Relaxed surfaces of Fe3BO5 (P2/m)

Miller indices refer to the conventional cell with roughly a = 5.4 Å, b = 3.0 Å, c = 10.7 Å, beta = 94.6°. A slab's termination, or an adsorbate's site, needn't be the most stable one. Unless it was free, the lattice is the bulk crystal's, which may come from another functional.

A (100) slab (8 B, 24 Fe and 40 O atoms, net moment 2 μB), relaxed in r2SCAN+U with the first 22 atoms held:
72
Lattice="6.1666 0 0 0 10.6598 0 0 0 25.1198" pbc="T T F"
Fe 5.979 4.946 6.218
Fe 3.54 9.741 6.165
O 2.284 8.301 6.381
O 5.247 8.516 6.371
O 1.394 4.159 6.752
O 1.953 0.406 6.986
O 4.638 0.437 7.047
O 4.454 4.168 7.065
Fe 0.218 10.189 7.142
Fe 1.66 2.365 7.185
Fe 4.705 2.326 7.36
B 5.748 7.856 7.447
O 5.848 6.466 7.549
B 2.733 7.815 7.553
O 2.916 6.471 7.805
Fe 1.377 5.349 8.501
Fe 4.349 5.409 8.534
O 6.163 8.606 8.538
O 0.148 2.228 8.608
O 3.044 8.694 8.613
Fe 3.057 0.099 8.668
O 3.108 2.134 8.736
O 5.98 4.367 9.639
B 6.143 2.984 9.721
O 2.993 4.276 9.735
B 3.046 2.897 9.879
O 1.673 10.576 10.038
O 4.461 10.582 10.035
Fe 1.486 8.427 10.068
Fe 4.584 8.45 10.057
O 1.405 6.466 10.337
O 4.481 6.471 10.272
Fe 6.147 0.374 10.928
O 6.108 2.39 10.958
O 3.034 2.316 11.111
Fe 2.948 5.636 11.35
Fe 6.063 5.611 11.304
O 6.111 8.932 11.465
Fe 3.05 0.211 11.614
O 3.024 8.854 11.657
O 1.394 4.766 12.347
O 4.486 4.763 12.339
O 4.743 0.656 12.524
Fe 4.574 2.785 12.54
O 1.394 0.67 12.553
Fe 1.54 2.795 12.592
B 6.155 8.34 12.697
O 5.944 6.978 12.849
B 3.135 8.271 12.897
O 3.014 6.89 12.993
Fe 6.11 0.436 13.833
O 0.224 9.093 13.817
O 6.162 2.483 13.993
O 3.348 9.053 13.992
O 3.155 2.654 14.132
Fe 4.438 5.769 14.113
Fe 1.192 5.934 14.147
O 5.825 4.648 14.878
O 2.879 4.846 15.049
B 5.777 3.294 15.074
B 2.704 3.456 15.162
Fe 1.914 9.146 15.347
Fe 4.977 8.808 15.364
O 5.446 0.058 15.649
O 4.541 7.002 15.611
O 1.289 7.289 15.643
Fe 3.77 1.313 15.895
O 5.36 2.66 16.213
O 2.276 0.091 16.286
O 2.152 2.877 16.254
Fe 2.843 6.519 16.281
Fe 0.801 1.359 16.384

A (100) slab with OH added as an adsorbate (8 B, 24 Fe, 1 H and 41 O atoms, net moment 3 μB), relaxed in r2SCAN+U with the first 22 atoms held:
74
Lattice="6.1666 0 0 0 10.6598 0 0 0 25.1198" pbc="T T F"
Fe 5.979 4.946 6.218
Fe 3.54 9.741 6.165
O 2.284 8.301 6.381
O 5.247 8.516 6.371
O 1.394 4.159 6.752
O 1.953 0.406 6.986
O 4.638 0.437 7.047
O 4.454 4.168 7.065
Fe 0.218 10.189 7.142
Fe 1.66 2.365 7.185
Fe 4.705 2.326 7.36
B 5.748 7.856 7.447
O 5.848 6.466 7.549
B 2.733 7.815 7.553
O 2.916 6.471 7.805
Fe 1.377 5.349 8.501
Fe 4.349 5.409 8.534
O 6.163 8.606 8.538
O 0.148 2.228 8.608
O 3.044 8.694 8.613
Fe 3.057 0.099 8.668
O 3.108 2.134 8.736
O 5.979 4.362 9.623
B 0.001 2.992 9.715
O 2.993 4.277 9.71
B 3.017 2.902 9.873
Fe 1.469 8.396 10.028
Fe 4.603 8.451 10.014
O 1.677 10.571 10.058
O 4.452 10.595 10.071
O 4.498 6.473 10.238
O 1.422 6.441 10.322
Fe 6.151 0.355 10.929
O 0.022 2.405 10.971
O 2.942 2.343 11.122
Fe 2.989 5.616 11.323
Fe 6.066 5.614 11.289
O 3.025 8.702 11.456
O 6.114 8.944 11.456
Fe 3.061 0.047 11.751
O 4.507 4.765 12.249
O 1.389 4.682 12.254
Fe 1.519 2.786 12.532
Fe 4.55 2.802 12.504
O 1.379 0.701 12.567
O 4.742 0.713 12.567
B 6.099 8.352 12.69
O 6.033 6.972 12.823
B 3.008 8.267 12.764
O 2.939 6.897 13.017
O 3.062 9.258 13.662
O 6.158 9.104 13.814
Fe 6.126 0.388 13.873
O 0.036 2.614 13.892
O 2.926 2.93 13.871
Fe 1.33 5.925 14.082
Fe 4.531 5.919 14.101
O 6.034 4.783 14.908
B 6.072 3.413 15.06
B 2.933 3.511 15.126
O 2.943 4.915 15.193
Fe 2.962 9.04 15.587
Fe 6.051 8.369 15.704
O 5.999 0.111 15.778
O 4.361 7.442 15.782
O 1.578 7.451 15.769
O 2.923 2.734 16.237
O 5.997 2.732 16.238
Fe 1.399 1.298 16.344
Fe 4.435 1.287 16.325
O 2.918 0.062 16.47
Fe 2.959 6.382 16.55
O 2.892 6.032 18.319
H 3.122 5.169 18.669

A (100) slab with OH added as an adsorbate (8 B, 24 Fe, 1 H and 41 O atoms, net moment 1 μB), relaxed in r2SCAN+U with the first 22 atoms held:
74
Lattice="6.1666 0 0 0 10.6598 0 0 0 25.1198" pbc="T T F"
Fe 5.979 4.946 6.218
Fe 3.54 9.741 6.165
O 2.284 8.301 6.381
O 5.247 8.516 6.371
O 1.394 4.159 6.752
O 1.953 0.406 6.986
O 4.638 0.437 7.047
O 4.454 4.168 7.065
Fe 0.218 10.189 7.142
Fe 1.66 2.365 7.185
Fe 4.705 2.326 7.36
B 5.748 7.856 7.447
O 5.848 6.466 7.549
B 2.733 7.815 7.553
O 2.916 6.471 7.805
Fe 1.377 5.349 8.501
Fe 4.349 5.409 8.534
O 6.163 8.606 8.538
O 0.148 2.228 8.608
O 3.044 8.694 8.613
Fe 3.057 0.099 8.668
O 3.108 2.134 8.736
O 5.999 4.368 9.636
B 6.157 2.984 9.72
O 3.002 4.273 9.738
B 3.041 2.888 9.883
Fe 1.474 8.414 10.049
Fe 4.594 8.47 10.036
O 1.665 10.573 10.05
O 4.457 10.585 10.057
O 1.426 6.445 10.345
O 4.508 6.486 10.255
Fe 6.136 0.368 10.95
O 6.133 2.401 10.964
O 3.006 2.305 11.109
Fe 2.992 5.624 11.333
Fe 6.063 5.626 11.285
O 3.026 8.755 11.519
O 6.115 8.905 11.486
Fe 3.03 0.142 11.699
O 4.523 4.804 12.271
O 1.431 4.82 12.419
Fe 1.513 2.776 12.548
Fe 4.547 2.818 12.518
O 1.332 0.654 12.559
O 4.719 0.7 12.558
B 6.11 8.367 12.735
B 3.004 8.309 12.821
O 6.093 6.972 12.919
O 2.951 6.92 13.055
O 6.11 9.138 13.843
O 3.035 9.249 13.763
Fe 6.086 0.444 13.879
O 3.018 2.943 13.931
O 6.111 2.585 13.981
Fe 1.307 5.91 14.06
Fe 4.492 5.917 14.112
O 6.025 4.8 14.904
B 5.997 3.4 15.102
B 2.88 3.51 15.145
O 2.814 4.955 15.174
O 1.462 7.343 15.616
Fe 2.861 9.057 15.647
Fe 5.954 8.418 15.697
O 5.914 0.142 15.807
O 4.287 7.469 15.874
O 2.792 2.789 16.294
O 5.874 2.798 16.316
Fe 1.296 1.339 16.388
Fe 4.333 1.317 16.354
O 2.813 0.078 16.52
Fe 2.876 6.402 16.556
O 2.788 6.145 18.335
H 2.197 5.492 18.72

A (100) slab with OH added as an adsorbate (8 B, 24 Fe, 1 H and 41 O atoms, net moment 3 μB), relaxed in r2SCAN+U with the first 22 atoms held:
74
Lattice="6.1666 0 0 0 10.6598 0 0 0 25.1198" pbc="T T F"
Fe 5.979 4.946 6.218
Fe 3.54 9.741 6.165
O 2.284 8.301 6.381
O 5.247 8.516 6.371
O 1.394 4.159 6.752
O 1.953 0.406 6.986
O 4.638 0.437 7.047
O 4.454 4.168 7.065
Fe 0.218 10.189 7.142
Fe 1.66 2.365 7.185
Fe 4.705 2.326 7.36
B 5.748 7.856 7.447
O 5.848 6.466 7.549
B 2.733 7.815 7.553
O 2.916 6.471 7.805
Fe 1.377 5.349 8.501
Fe 4.349 5.409 8.534
O 6.163 8.606 8.538
O 0.148 2.228 8.608
O 3.044 8.694 8.613
Fe 3.057 0.099 8.668
O 3.108 2.134 8.736
O 5.976 4.361 9.624
B 0 2.992 9.716
O 2.994 4.277 9.71
B 3.018 2.902 9.873
Fe 1.471 8.395 10.028
Fe 4.603 8.45 10.015
O 1.679 10.573 10.059
O 4.454 10.595 10.068
O 4.499 6.473 10.241
O 1.421 6.44 10.32
Fe 6.152 0.358 10.926
O 0.024 2.404 10.97
O 2.949 2.343 11.123
Fe 2.991 5.615 11.322
Fe 6.066 5.613 11.289
O 3.027 8.701 11.456
O 6.116 8.947 11.457
Fe 3.065 0.051 11.748
O 4.511 4.765 12.247
O 1.396 4.681 12.252
Fe 1.523 2.781 12.537
Fe 4.56 2.805 12.506
O 1.385 0.703 12.569
O 4.745 0.713 12.563
B 6.109 8.353 12.69
O 6.038 6.974 12.824
B 3.016 8.265 12.765
O 2.943 6.896 13.017
O 3.081 9.255 13.663
O 0.008 9.105 13.815
Fe 6.124 0.388 13.871
O 0.044 2.612 13.899
O 2.938 2.933 13.871
Fe 1.332 5.931 14.084
Fe 4.534 5.921 14.102
O 6.028 4.782 14.906
B 6.052 3.412 15.065
B 2.911 3.513 15.125
O 2.936 4.917 15.193
Fe 2.956 9.039 15.587
Fe 6.046 8.359 15.696
O 5.974 0.118 15.775
O 1.578 7.441 15.769
O 4.36 7.442 15.777
O 2.862 2.737 16.236
O 5.937 2.738 16.24
Fe 1.368 1.294 16.339
Fe 4.403 1.291 16.32
O 2.893 0.062 16.466
Fe 2.967 6.377 16.55
O 2.971 6.051 18.323
H 2.927 5.159 18.672

A (100) slab (8 B, 24 Fe and 40 O atoms, net moment 2 μB), relaxed in r2SCAN+U with the first 22 atoms held:
72
Lattice="6.1666 0 0 0 10.6598 0 0 0 25.1198" pbc="T T F"
Fe 5.979 4.946 6.218
Fe 3.54 9.741 6.165
O 2.284 8.301 6.381
O 5.247 8.516 6.371
O 1.394 4.159 6.752
O 1.953 0.406 6.986
O 4.638 0.437 7.047
O 4.454 4.168 7.065
Fe 0.218 10.189 7.142
Fe 1.66 2.365 7.185
Fe 4.705 2.326 7.36
B 5.748 7.856 7.447
O 5.848 6.466 7.549
B 2.733 7.815 7.553
O 2.916 6.471 7.805
Fe 1.377 5.349 8.501
Fe 4.349 5.409 8.534
O 6.163 8.606 8.538
O 0.148 2.228 8.608
O 3.044 8.694 8.613
Fe 3.057 0.099 8.668
O 3.108 2.134 8.736
O 5.978 4.363 9.625
B 0 2.993 9.715
O 2.997 4.278 9.712
B 3.018 2.902 9.872
Fe 1.472 8.393 10.028
Fe 4.6 8.449 10.017
O 1.677 10.57 10.055
O 4.451 10.592 10.067
O 4.501 6.471 10.245
O 1.425 6.438 10.324
Fe 6.151 0.352 10.924
O 0.019 2.405 10.97
O 2.94 2.342 11.119
Fe 2.994 5.615 11.326
Fe 6.07 5.616 11.295
O 3.026 8.699 11.464
O 6.116 8.942 11.451
Fe 3.057 0.05 11.748
O 1.398 4.681 12.257
O 4.511 4.762 12.253
Fe 1.512 2.778 12.527
Fe 4.556 2.802 12.498
O 1.37 0.698 12.558
O 4.737 0.716 12.557
B 6.104 8.36 12.692
O 6.045 6.98 12.834
B 3.01 8.269 12.775
O 2.947 6.897 13.032
O 3.061 9.262 13.671
O 6.154 9.125 13.805
Fe 6.115 0.4 13.866
O 0.037 2.613 13.907
O 2.931 2.864 13.851
Fe 1.337 5.93 14.089
Fe 4.548 5.918 14.103
O 6.035 4.784 14.921
B 6.064 3.412 15.077
B 2.924 3.464 15.096
O 2.937 4.854 15.148
Fe 2.962 9.073 15.597
Fe 6.043 8.445 15.721
O 5.99 0.124 15.776
O 1.534 7.503 15.839
O 4.397 7.489 15.831
O 2.9 2.706 16.222
Fe 4.422 1.283 16.342
O 5.974 2.74 16.256
Fe 1.389 1.29 16.352
Fe 2.963 6.395 16.388
O 2.91 0.064 16.541

A (100) slab with O added as an adsorbate (8 B, 24 Fe and 41 O atoms), relaxed in r2SCAN+U with the first 22 atoms held:
73
Lattice="6.1666 0 0 0 10.6598 0 0 0 25.1198" pbc="T T F"
Fe 5.979 4.946 6.218
Fe 3.54 9.741 6.165
O 2.284 8.301 6.381
O 5.247 8.516 6.371
O 1.394 4.159 6.752
O 1.953 0.406 6.986
O 4.638 0.437 7.047
O 4.454 4.168 7.065
Fe 0.218 10.189 7.142
Fe 1.66 2.365 7.185
Fe 4.705 2.326 7.36
B 5.748 7.856 7.447
O 5.848 6.466 7.549
B 2.733 7.815 7.553
O 2.916 6.471 7.805
Fe 1.377 5.349 8.501
Fe 4.349 5.409 8.534
O 6.163 8.606 8.538
O 0.148 2.228 8.608
O 3.044 8.694 8.613
Fe 3.057 0.099 8.668
O 3.108 2.134 8.736
O 5.985 4.369 9.638
B 6.142 2.984 9.719
O 2.999 4.278 9.732
B 3.043 2.897 9.877
O 1.663 10.572 10.04
O 4.462 10.578 10.042
Fe 1.477 8.43 10.079
Fe 4.59 8.473 10.069
O 1.407 6.462 10.329
O 4.496 6.494 10.266
Fe 6.141 0.373 10.944
O 6.101 2.391 10.956
O 3.02 2.312 11.104
Fe 2.97 5.648 11.335
Fe 6.065 5.628 11.296
O 6.111 8.92 11.535
Fe 3.032 0.202 11.634
O 3.008 8.848 11.638
O 4.509 4.802 12.289
O 1.411 4.762 12.365
O 4.719 0.663 12.526
Fe 4.564 2.826 12.515
O 1.359 0.653 12.559
Fe 1.525 2.776 12.564
B 0.034 8.35 12.77
O 6.106 6.968 12.926
B 3.08 8.264 12.887
O 2.894 6.884 12.97
Fe 6.058 0.469 13.849
O 0.2 9.11 13.907
O 6.136 2.508 13.957
O 3.114 2.747 14.011
O 3.306 9.035 13.972
Fe 1.265 5.829 14.112
Fe 4.468 5.83 14.099
O 6.034 4.684 14.884
B 5.848 3.328 15.064
B 2.709 3.415 15.127
O 2.777 4.826 15.111
Fe 4.814 8.828 15.376
Fe 1.796 9.011 15.396
O 1.493 7.102 15.544
O 5.32 0.086 15.648
O 4.371 7.036 15.765
Fe 3.707 1.233 15.986
O 2.141 0.015 16.238
O 2.264 2.731 16.217
O 5.417 2.71 16.197
Fe 0.739 1.338 16.4
Fe 2.883 6.278 16.537
O 2.753 5.97 18.243

A (100) slab with O added as an adsorbate (8 B, 24 Fe and 41 O atoms), relaxed in r2SCAN+U with the first 22 atoms held:
73
Lattice="6.1666 0 0 0 10.6598 0 0 0 25.1198" pbc="T T F"
Fe 5.979 4.946 6.218
Fe 3.54 9.741 6.165
O 2.284 8.301 6.381
O 5.247 8.516 6.371
O 1.394 4.159 6.752
O 1.953 0.406 6.986
O 4.638 0.437 7.047
O 4.454 4.168 7.065
Fe 0.218 10.189 7.142
Fe 1.66 2.365 7.185
Fe 4.705 2.326 7.36
B 5.748 7.856 7.447
O 5.848 6.466 7.549
B 2.733 7.815 7.553
O 2.916 6.471 7.805
Fe 1.377 5.349 8.501
Fe 4.349 5.409 8.534
O 6.163 8.606 8.538
O 0.148 2.228 8.608
O 3.044 8.694 8.613
Fe 3.057 0.099 8.668
O 3.108 2.134 8.736
O 5.98 4.364 9.639
B 6.143 2.98 9.722
O 2.995 4.277 9.729
B 3.042 2.897 9.878
O 1.666 10.578 10.04
O 4.464 10.582 10.042
Fe 1.479 8.425 10.075
Fe 4.594 8.468 10.06
O 1.406 6.456 10.325
O 4.494 6.489 10.264
Fe 6.146 0.372 10.949
O 6.109 2.387 10.959
O 3.023 2.318 11.11
Fe 2.969 5.637 11.332
Fe 6.062 5.615 11.295
O 6.117 8.928 11.521
Fe 3.042 0.21 11.623
O 3.017 8.851 11.621
O 4.503 4.789 12.294
O 1.413 4.755 12.365
O 4.724 0.671 12.531
Fe 4.563 2.822 12.536
O 1.378 0.652 12.57
Fe 1.538 2.771 12.588
B 0.023 8.346 12.754
O 2.903 6.886 12.948
O 6.095 6.965 12.897
B 3.104 8.254 12.856
Fe 6.073 0.467 13.858
O 3.357 9.027 13.945
O 0.176 9.105 13.891
O 6.145 2.516 13.961
O 3.134 2.722 14.113
Fe 1.237 5.841 14.105
Fe 4.444 5.83 14.116
O 6.016 4.692 14.888
B 5.83 3.338 15.062
O 2.747 4.867 15.104
B 2.664 3.462 15.178
Fe 1.888 9.141 15.263
Fe 4.87 8.827 15.413
O 1.459 7.181 15.453
O 5.359 0.087 15.658
O 4.355 7.055 15.756
Fe 3.71 1.316 15.884
O 2.179 0.087 16.205
O 5.36 2.715 16.179
O 2.16 2.817 16.254
Fe 0.733 1.374 16.435
Fe 2.801 6.404 16.51
O 2.614 6.125 18.211

A (100) slab with O added as an adsorbate (8 B, 24 Fe and 41 O atoms), relaxed in r2SCAN+U with the first 22 atoms held:
73
Lattice="6.1666 0 0 0 10.6598 0 0 0 25.1198" pbc="T T F"
Fe 5.979 4.946 6.218
Fe 3.54 9.741 6.165
O 2.284 8.301 6.381
O 5.247 8.516 6.371
O 1.394 4.159 6.752
O 1.953 0.406 6.986
O 4.638 0.437 7.047
O 4.454 4.168 7.065
Fe 0.218 10.189 7.142
Fe 1.66 2.365 7.185
Fe 4.705 2.326 7.36
B 5.748 7.856 7.447
O 5.848 6.466 7.549
B 2.733 7.815 7.553
O 2.916 6.471 7.805
Fe 1.377 5.349 8.501
Fe 4.349 5.409 8.534
O 6.163 8.606 8.538
O 0.148 2.228 8.608
O 3.044 8.694 8.613
Fe 3.057 0.099 8.668
O 3.108 2.134 8.736
O 5.98 4.365 9.64
B 6.141 2.981 9.721
O 2.996 4.277 9.734
B 3.041 2.897 9.877
O 1.664 10.575 10.042
O 4.462 10.58 10.043
Fe 1.479 8.426 10.077
Fe 4.591 8.47 10.065
O 1.406 6.459 10.327
O 4.491 6.494 10.264
Fe 6.142 0.367 10.949
O 6.101 2.385 10.958
O 3.017 2.312 11.105
Fe 2.965 5.643 11.339
Fe 6.058 5.624 11.296
O 6.115 8.919 11.527
Fe 3.034 0.218 11.624
O 3.016 8.861 11.64
O 4.504 4.8 12.291
O 1.4 4.768 12.369
O 4.718 0.663 12.536
Fe 4.563 2.821 12.522
O 1.361 0.65 12.568
Fe 1.518 2.782 12.57
B 0.021 8.339 12.761
O 6.086 6.961 12.911
B 3.088 8.262 12.875
O 2.904 6.892 12.961
Fe 6.062 0.458 13.858
O 0.172 9.1 13.897
O 6.136 2.492 13.98
O 3.102 2.815 13.986
O 3.319 9.037 13.973
Fe 1.233 5.831 14.118
Fe 4.439 5.815 14.113
O 6.015 4.668 14.901
B 5.855 3.313 15.085
B 2.724 3.444 15.131
O 2.737 4.857 15.137
Fe 1.88 9.148 15.308
Fe 4.862 8.809 15.404
O 1.447 7.175 15.472
O 5.392 0.064 15.692
O 4.359 7.035 15.748
Fe 3.811 1.252 16.15
O 2.346 2.724 16.227
O 5.465 2.686 16.235
O 2.246 0.015 16.364
Fe 0.825 1.339 16.421
Fe 2.801 6.405 16.516
O 2.62 6.132 18.22

A (100) slab with O added as an adsorbate (8 B, 24 Fe and 41 O atoms), relaxed in r2SCAN+U with the first 22 atoms held:
73
Lattice="6.1666 0 0 0 10.6598 0 0 0 25.1198" pbc="T T F"
Fe 5.979 4.946 6.218
Fe 3.54 9.741 6.165
O 2.284 8.301 6.381
O 5.247 8.516 6.371
O 1.394 4.159 6.752
O 1.953 0.406 6.986
O 4.638 0.437 7.047
O 4.454 4.168 7.065
Fe 0.218 10.189 7.142
Fe 1.66 2.365 7.185
Fe 4.705 2.326 7.36
B 5.748 7.856 7.447
O 5.848 6.466 7.549
B 2.733 7.815 7.553
O 2.916 6.471 7.805
Fe 1.377 5.349 8.501
Fe 4.349 5.409 8.534
O 6.163 8.606 8.538
O 0.148 2.228 8.608
O 3.044 8.694 8.613
Fe 3.057 0.099 8.668
O 3.108 2.134 8.736
O 5.98 4.367 9.636
B 6.141 2.983 9.719
O 2.998 4.277 9.732
B 3.043 2.896 9.878
O 1.664 10.578 10.039
O 4.462 10.58 10.042
Fe 1.476 8.425 10.074
Fe 4.591 8.469 10.064
O 1.405 6.453 10.329
O 4.494 6.489 10.269
Fe 6.142 0.374 10.946
O 6.102 2.392 10.957
O 3.021 2.315 11.108
Fe 2.969 5.639 11.335
Fe 6.063 5.614 11.292
O 6.113 8.929 11.523
Fe 3.036 0.199 11.631
O 3.007 8.846 11.618
O 4.505 4.791 12.302
O 1.415 4.756 12.371
O 4.721 0.67 12.531
Fe 4.553 2.818 12.532
O 1.366 0.657 12.561
Fe 1.524 2.77 12.569
B 0.034 8.356 12.757
O 6.099 6.973 12.908
B 3.089 8.264 12.866
O 2.895 6.886 12.955
Fe 6.068 0.467 13.856
O 3.334 9.034 13.946
O 0.202 9.111 13.894
O 6.135 2.521 13.955
O 3.107 2.687 14.103
Fe 1.251 5.855 14.097
Fe 4.474 5.859 14.096
O 6.038 4.7 14.879
B 5.824 3.347 15.05
O 2.791 4.836 15.091
B 2.666 3.431 15.17
Fe 4.828 8.83 15.386
Fe 1.822 9.019 15.361
O 1.488 7.113 15.524
O 5.319 0.095 15.638
O 4.352 7.047 15.742
Fe 3.67 1.283 15.825
O 2.106 0.086 16.098
O 5.337 2.731 16.163
O 2.151 2.822 16.258
Fe 0.695 1.38 16.398
Fe 2.854 6.221 16.509
O 2.719 6.224 18.258

A (100) slab with O added as an adsorbate (8 B, 24 Fe and 41 O atoms), relaxed in r2SCAN+U with the first 22 atoms held:
73
Lattice="6.1666 0 0 0 10.6598 0 0 0 25.1198" pbc="T T F"
Fe 5.979 4.946 6.218
Fe 3.54 9.741 6.165
O 2.284 8.301 6.381
O 5.247 8.516 6.371
O 1.394 4.159 6.752
O 1.953 0.406 6.986
O 4.638 0.437 7.047
O 4.454 4.168 7.065
Fe 0.218 10.189 7.142
Fe 1.66 2.365 7.185
Fe 4.705 2.326 7.36
B 5.748 7.856 7.447
O 5.848 6.466 7.549
B 2.733 7.815 7.553
O 2.916 6.471 7.805
Fe 1.377 5.349 8.501
Fe 4.349 5.409 8.534
O 6.163 8.606 8.538
O 0.148 2.228 8.608
O 3.044 8.694 8.613
Fe 3.057 0.099 8.668
O 3.108 2.134 8.736
O 5.983 4.368 9.637
B 6.141 2.983 9.72
O 2.997 4.278 9.731
B 3.042 2.897 9.878
O 1.663 10.576 10.04
O 4.462 10.58 10.042
Fe 1.476 8.427 10.075
Fe 4.591 8.47 10.065
O 1.404 6.458 10.329
O 4.495 6.491 10.268
Fe 6.141 0.375 10.946
O 6.101 2.392 10.957
O 3.019 2.315 11.107
Fe 2.968 5.643 11.333
Fe 6.062 5.619 11.294
O 6.113 8.926 11.527
Fe 3.034 0.2 11.63
O 3.01 8.847 11.622
O 4.503 4.792 12.291
O 1.411 4.756 12.367
O 4.718 0.669 12.53
Fe 4.553 2.822 12.53
O 1.364 0.658 12.561
Fe 1.528 2.773 12.572
B 0.031 8.353 12.761
O 6.101 6.97 12.914
B 3.082 8.264 12.871
O 2.897 6.886 12.958
Fe 6.065 0.477 13.855
O 0.19 9.112 13.897
O 6.136 2.528 13.951
O 3.309 9.035 13.954
O 3.113 2.692 14.095
Fe 1.253 5.842 14.106
Fe 4.459 5.844 14.098
O 6.024 4.704 14.881
B 5.821 3.349 15.052
O 2.775 4.843 15.083
B 2.662 3.441 15.16
Fe 4.808 8.849 15.377
Fe 1.793 9.027 15.365
O 1.487 7.119 15.532
O 5.304 0.101 15.632
Fe 3.656 1.289 15.825
O 4.361 7.056 15.763
O 2.1 0.08 16.111
O 5.335 2.731 16.16
O 2.143 2.815 16.24
Fe 0.69 1.382 16.397
Fe 2.872 6.295 16.528
O 2.747 6 18.235

A (100) slab with O added as an adsorbate (8 B, 24 Fe and 41 O atoms, net moment 2 μB), relaxed in r2SCAN+U with the first 22 atoms held:
73
Lattice="6.1666 0 0 0 10.6598 0 0 0 25.1198" pbc="T T F"
Fe 5.979 4.946 6.218
Fe 3.54 9.741 6.165
O 2.284 8.301 6.381
O 5.247 8.516 6.371
O 1.394 4.159 6.752
O 1.953 0.406 6.986
O 4.638 0.437 7.047
O 4.454 4.168 7.065
Fe 0.218 10.189 7.142
Fe 1.66 2.365 7.185
Fe 4.705 2.326 7.36
B 5.748 7.856 7.447
O 5.848 6.466 7.549
B 2.733 7.815 7.553
O 2.916 6.471 7.805
Fe 1.377 5.349 8.501
Fe 4.349 5.409 8.534
O 6.163 8.606 8.538
O 0.148 2.228 8.608
O 3.044 8.694 8.613
Fe 3.057 0.099 8.668
O 3.108 2.134 8.736
O 5.984 4.368 9.639
B 6.142 2.983 9.719
O 2.998 4.278 9.732
B 3.043 2.896 9.878
O 1.664 10.577 10.038
O 4.459 10.577 10.041
Fe 1.474 8.438 10.073
Fe 4.587 8.46 10.066
O 1.402 6.473 10.332
O 4.492 6.477 10.272
Fe 6.141 0.372 10.942
O 6.098 2.39 10.955
O 3.022 2.315 11.107
Fe 2.954 5.645 11.334
Fe 6.072 5.618 11.299
O 6.108 8.928 11.518
Fe 3.035 0.199 11.631
O 3.007 8.843 11.624
O 1.405 4.769 12.332
O 4.494 4.773 12.33
O 4.73 0.657 12.527
Fe 4.562 2.791 12.519
O 1.373 0.666 12.555
Fe 1.528 2.793 12.576
B 6.16 8.345 12.752
O 5.959 6.975 12.9
B 3.113 8.277 12.877
O 3.022 6.888 12.972
Fe 6.087 0.464 13.848
O 0.22 9.092 13.886
O 6.139 2.515 13.961
O 3.296 9.068 13.953
O 3.128 2.679 14.082
Fe 4.486 5.804 14.072
Fe 1.275 5.901 14.134
O 5.85 4.684 14.856
B 5.762 3.324 15.048
B 2.708 3.461 15.139
O 2.954 4.847 15.071
Fe 4.818 8.871 15.342
Fe 1.801 9.029 15.408
O 5.331 0.094 15.623
O 4.421 7.042 15.597
O 1.535 7.136 15.687
Fe 3.673 1.304 15.83
O 2.13 0.103 16.12
O 5.311 2.695 16.168
O 2.116 2.879 16.202
Fe 0.715 1.398 16.382
Fe 2.954 6.294 16.524
O 3.004 5.977 18.229

A (100) slab with O2H added as an adsorbate (8 B, 24 Fe, 1 H and 42 O atoms, net moment 1 μB), relaxed in r2SCAN+U with the first 22 atoms held:
75
Lattice="6.1666 0 0 0 10.6598 0 0 0 25.1198" pbc="T T F"
Fe 5.979 4.946 6.218
Fe 3.54 9.741 6.165
O 2.284 8.301 6.381
O 5.247 8.516 6.371
O 1.394 4.159 6.752
O 1.953 0.406 6.986
O 4.638 0.437 7.047
O 4.454 4.168 7.065
Fe 0.218 10.189 7.142
Fe 1.66 2.365 7.185
Fe 4.705 2.326 7.36
B 5.748 7.856 7.447
O 5.848 6.466 7.549
B 2.733 7.815 7.553
O 2.916 6.471 7.805
Fe 1.377 5.349 8.501
Fe 4.349 5.409 8.534
O 6.163 8.606 8.538
O 0.148 2.228 8.608
O 3.044 8.694 8.613
Fe 3.057 0.099 8.668
O 3.108 2.134 8.736
O 5.977 4.365 9.636
B 6.143 2.979 9.72
O 2.993 4.275 9.727
B 3.046 2.894 9.879
O 1.67 10.575 10.048
Fe 1.48 8.434 10.072
Fe 4.591 8.474 10.057
O 4.464 10.587 10.054
O 1.4 6.459 10.32
O 4.491 6.492 10.265
Fe 6.146 0.368 10.996
O 6.11 2.393 10.96
O 3.033 2.317 11.11
Fe 2.961 5.633 11.317
Fe 6.055 5.612 11.286
O 6.119 8.923 11.513
Fe 3.064 0.217 11.63
O 3.031 8.851 11.628
O 1.409 4.747 12.349
O 4.485 4.786 12.285
Fe 4.571 2.808 12.541
O 1.375 0.659 12.564
O 4.758 0.668 12.569
Fe 1.504 2.769 12.563
B 6.129 8.342 12.742
O 6.086 6.96 12.89
B 3.03 8.269 12.871
O 2.856 6.888 12.954
O 0.015 9.094 13.89
Fe 6.14 0.482 13.966
O 6.121 2.547 14.014
O 3.174 9.038 13.976
O 3.089 2.663 14.067
Fe 1.275 5.841 14.085
Fe 4.447 5.868 14.069
O 6.022 4.776 14.811
B 5.827 3.437 15.073
O 2.77 4.789 15.094
B 2.666 3.392 15.169
Fe 1.604 8.893 15.282
Fe 3.257 1.041 15.445
Fe 4.685 8.876 15.384
O 1.51 0.128 15.564
O 4.994 0.171 15.616
O 1.467 7.036 15.59
O 4.366 7.064 15.724
O 2.144 2.701 16.212
O 5.375 2.966 16.251
Fe 0.432 1.497 16.466
Fe 2.919 6.217 16.539
O 3.48 4.792 18.017
H 4.452 4.787 18.075
O 3.112 6.158 18.405
